Relaxed crystal structures

LiYGe (Pnma), relaxed in r2SCAN:
{"group": "Pnma", "cell": {"a": 8.69, "b": 4.267, "c": 6.534}, "sites": [["Y", "4c", 0.8853, 0.25, 0.313], ["Li", "4c", 0.1088, 0.25, -0.0172], ["Ge", "4c", 0.8657, 0.25, 0.7704]]}

GeSbAs (Pnma), relaxed in r2SCAN:
{"group": "Pnma", "cell": {"a": 15.693, "b": 3.934, "c": 5.186}, "sites": [["Ge", "4c", 0.3166, 0.25, 0.1296], ["As", "4c", 0.1763, 0.25, 0.9232], ["Sb", "4c", 0.4602, 0.25, 0.8406]]}

GeSb2 (Pnma), relaxed in r2SCAN:
{"group": "Pnma", "cell": {"a": 15.865, "b": 4.193, "c": 5.436}, "sites": [["Ge", "4c", 0.3212, 0.25, 0.1518], ["Sb", "4c", 0.1669, 0.25, 0.9595], ["Sb", "4c", 0.4596, 0.25, 0.8589]]}

GeSb2 (Pnma), relaxed in r2SCAN:
{"group": "Pnma", "cell": {"a": 14.03, "b": 4.088, "c": 6.79}, "sites": [["Ge", "4c", 0.2939, 0.25, 1.0035], ["Sb", "4c", 0.3163, 0.25, 0.3969], ["Sb", "4c", 0.4726, 0.25, 0.8623]]}

GeAs2 (Pnma), relaxed in r2SCAN:
{"group": "Pnma", "cell": {"a": 14.518, "b": 3.755, "c": 5.237}, "sites": [["Ge", "4c", 0.3207, 0.25, 0.1514], ["As", "4c", 0.1683, 0.25, 0.9502], ["As", "4c", 0.4622, 0.25, 0.8775]]}

BaMgGe (Pnma), relaxed in r2SCAN:
{"group": "Pnma", "cell": {"a": 8.222, "b": 4.767, "c": 8.752}, "sites": [["Ba", "4c", 0.0131, 0.25, 0.1806], ["Mg", "4c", 0.1374, 0.25, 0.5618], ["Ge", "4c", 0.2947, 0.25, 0.8937]]}
